Relaxed structures: P63/mmc Hf3Al3C5(0001) on P-6m2 WC(10-10)

7 cells of Hf3Al3C5(0001) on 8 of WC(10-10), with [1-100] along [0001]; the film is strained by +0.2% and −1.2% in the plane and +0.4% along its normal. The learned potential PET-MAD placed the film on the substrate, for up to three pairs of terminations. DFT then relaxed up to 6 Å on each side of the interface, with the rest of the substrate held and the rest of the film rigid, and the same atoms of each slab alone.

The interface (21 Al, 75 C, 21 Hf and 40 W atoms), relaxed in r2SCAN+rVV10:
157
Lattice="-5.6658 0 0 -2.8329 -11.6196 0 0 0 38.4" pbc="T T F"
W -5.668 -8.715 6.8
W -2.835 -8.715 6.8
W -5.668 -5.81 6.8
W -2.835 -5.81 6.8
W -5.668 -2.905 6.8
W -2.835 -2.905 6.8
W -2.835 0 6.8
W -0.002 0 6.8
C -7.086 -10.168 7.527
C -4.253 -10.168 7.527
C -7.086 -7.263 7.527
C -4.253 -7.263 7.527
C -4.253 -4.358 7.527
C -1.42 -4.358 7.527
C -4.253 -1.453 7.527
C -1.42 -1.453 7.527
W -5.667 -10.167 9.231
W -2.834 -10.167 9.231
W -5.667 -7.262 9.231
W -2.834 -7.262 9.231
W -5.667 -4.357 9.231
W -2.834 -4.357 9.231
W -5.667 -1.452 9.231
W -2.834 -1.452 9.231
C -7.087 -8.715 10.087
C -4.254 -8.715 10.087
C -4.254 -5.81 10.087
C -1.421 -5.81 10.087
C -4.254 -2.905 10.087
C -1.421 -2.905 10.087
C -4.254 0 10.087
C -1.421 0 10.087
W -5.666 -8.715 11.761
W -2.833 -8.715 11.761
W -5.666 -5.81 11.761
W -2.833 -5.81 11.761
W -5.666 -2.905 11.761
W -2.833 -2.905 11.761
W -2.833 0 11.761
W 0 0 11.761
C -7.082 -10.167 12.6
C -4.249 -10.167 12.6
C -7.082 -7.262 12.6
C -4.249 -7.262 12.6
C -4.249 -4.357 12.6
C -1.416 -4.357 12.6
C -4.249 -1.453 12.6
C -1.416 -1.453 12.6
W -5.665 -10.165 14.281
W -2.833 -10.168 14.282
W -5.665 -7.262 14.282
W -2.832 -7.264 14.281
W -5.666 -4.358 14.276
W -2.832 -4.359 14.275
W -5.666 -1.452 14.277
W -2.832 -1.451 14.275
C -4.251 -11.616 15.118
C -7.083 -8.721 15.125
C -4.249 -8.709 15.125
C -4.247 -5.805 15.118
C -1.418 -5.813 15.117
C -4.245 -2.905 15.109
C -1.418 -2.904 15.11
C -4.247 -0.005 15.119
W -2.836 -11.614 16.792
W -5.673 -8.733 16.796
W -2.84 -8.697 16.798
W -5.669 -5.817 16.789
W -2.838 -5.79 16.787
W -5.665 -2.906 16.782
W -2.833 -2.905 16.776
W -2.838 -0.02 16.787
C -4.243 -10.136 17.545
C -7.075 -7.291 17.544
C -4.244 -7.219 17.549
C -1.403 -4.366 17.529
C -4.239 -4.334 17.528
C -4.239 -1.482 17.531
C -1.404 -1.442 17.529
C -7.078 -10.21 17.55
Al -4.356 -2.865 19.4
Al -7.197 -11.098 19.461
Al -4.368 -9.578 19.5
Al -7.202 -7.793 19.503
Al -4.362 -6.263 19.451
Al -1.535 -4.516 19.508
Al -1.535 -1.237 19.508
C -2.508 -2.876 20.336
C -5.339 -11.2 20.354
C -2.502 -9.475 20.368
C -5.334 -7.893 20.369
C -2.507 -6.17 20.35
C -5.33 -4.553 20.369
C -5.33 -1.19 20.369
Hf -3.456 -11.179 21.779
Hf -6.295 -9.502 21.778
Hf -3.464 -7.857 21.776
Hf -6.287 -6.183 21.777
Hf -3.47 -4.532 21.753
Hf -6.282 -2.872 21.769
Hf -3.469 -1.209 21.755
C -7.231 -11.172 23.072
C -4.396 -9.514 23.074
C -7.229 -7.849 23.074
C -4.399 -6.191 23.072
C -1.562 -4.529 23.068
C -4.4 -2.872 23.066
C -1.562 -1.214 23.069
Hf -5.343 -11.174 24.416
Hf -2.51 -9.512 24.421
Hf -5.343 -7.85 24.422
Hf -2.51 -6.189 24.414
Hf -5.341 -4.53 24.42
Hf -2.509 -2.872 24.41
Hf -5.341 -1.214 24.42
C -3.454 -11.17 25.766
C -6.287 -9.51 25.766
C -3.454 -7.85 25.766
C -6.287 -6.19 25.766
C -3.454 -4.53 25.766
C -6.287 -2.87 25.766
C -3.454 -1.21 25.766
Hf -7.226 -11.17 27.064
Hf -4.394 -9.51 27.064
Hf -7.226 -7.85 27.064
Hf -4.394 -6.19 27.064
Hf -1.561 -4.53 27.064
Hf -4.394 -2.87 27.064
Hf -1.561 -1.21 27.064
C -5.344 -11.169 28.45
C -2.511 -9.509 28.45
C -5.344 -7.849 28.45
C -2.511 -6.189 28.45
C -5.344 -4.529 28.45
C -2.511 -2.869 28.45
C -5.344 -1.209 28.45
Al -3.453 -11.168 29.363
Al -6.285 -9.508 29.363
Al -3.453 -7.848 29.363
Al -6.285 -6.188 29.363
Al -3.453 -4.529 29.363
Al -6.285 -2.869 29.363
Al -3.453 -1.209 29.363
C -3.455 -11.17 31.323
C -6.288 -9.51 31.323
C -3.455 -7.85 31.323
C -6.288 -6.19 31.323
C -3.455 -4.53 31.323
C -6.288 -2.87 31.323
C -3.455 -1.211 31.323
Al -5.356 -11.17 31.552
Al -2.523 -9.51 31.552
Al -5.356 -7.85 31.552
Al -2.523 -6.19 31.552
Al -5.356 -4.53 31.552
Al -2.523 -2.87 31.552
Al -5.356 -1.21 31.552

The strained slab of P63/mmc Hf3Al3C5(0001) alone (21 Al, 35 C and 21 Hf atoms), relaxed in r2SCAN+rVV10:
77
Lattice="-5.6658 0 0 -2.8329 -11.6196 0 0 0 25.6" pbc="T T F"
Al -7.213 -11.171 6.799
Al -4.379 -9.511 6.799
Al -7.212 -7.851 6.799
Al -4.38 -6.191 6.799
Al -1.546 -4.531 6.799
Al -4.38 -2.871 6.798
Al -1.546 -1.211 6.799
C -5.318 -11.171 7.454
C -2.485 -9.511 7.455
C -5.318 -7.851 7.454
C -2.486 -6.191 7.454
C -5.318 -4.531 7.455
C -2.486 -2.871 7.455
C -5.319 -1.211 7.455
Hf -3.445 -11.171 9.05
Hf -6.278 -9.511 9.05
Hf -3.445 -7.851 9.05
Hf -6.278 -6.191 9.05
Hf -3.445 -4.531 9.05
Hf -6.277 -2.871 9.05
Hf -3.445 -1.211 9.05
C -7.214 -11.171 10.267
C -4.381 -9.511 10.267
C -7.214 -7.852 10.267
C -4.381 -6.192 10.267
C -1.548 -4.532 10.267
C -4.381 -2.872 10.267
C -1.548 -1.212 10.267
Hf -5.324 -11.171 11.644
Hf -2.491 -9.511 11.644
Hf -5.324 -7.852 11.644
Hf -2.491 -6.191 11.644
Hf -5.324 -4.532 11.644
Hf -2.491 -2.872 11.644
Hf -5.324 -1.212 11.644
C -3.435 -11.173 12.976
C -6.268 -9.513 12.976
C -3.435 -7.853 12.976
C -6.268 -6.193 12.976
C -3.435 -4.533 12.976
C -6.268 -2.873 12.976
C -3.435 -1.213 12.976
Hf -7.207 -11.172 14.275
Hf -4.375 -9.512 14.275
Hf -7.207 -7.853 14.275
Hf -4.375 -6.193 14.275
Hf -1.542 -4.533 14.275
Hf -4.375 -2.873 14.275
Hf -1.542 -1.213 14.275
C -5.325 -11.172 15.661
C -2.492 -9.512 15.661
C -5.325 -7.852 15.661
C -2.492 -6.192 15.661
C -5.325 -4.532 15.661
C -2.492 -2.872 15.661
C -5.325 -1.212 15.661
Al -3.434 -11.171 16.574
Al -6.267 -9.511 16.574
Al -3.434 -7.851 16.574
Al -6.266 -6.191 16.574
Al -3.434 -4.531 16.574
Al -6.266 -2.871 16.574
Al -3.434 -1.211 16.574
C -3.436 -11.173 18.533
C -6.269 -9.513 18.533
C -3.436 -7.853 18.533
C -6.269 -6.193 18.533
C -3.436 -4.533 18.533
C -6.269 -2.873 18.533
C -3.436 -1.213 18.533
Al -5.337 -11.173 18.763
Al -2.504 -9.513 18.763
Al -5.337 -7.853 18.763
Al -2.504 -6.193 18.763
Al -5.337 -4.533 18.763
Al -2.504 -2.873 18.763
Al -5.337 -1.213 18.763
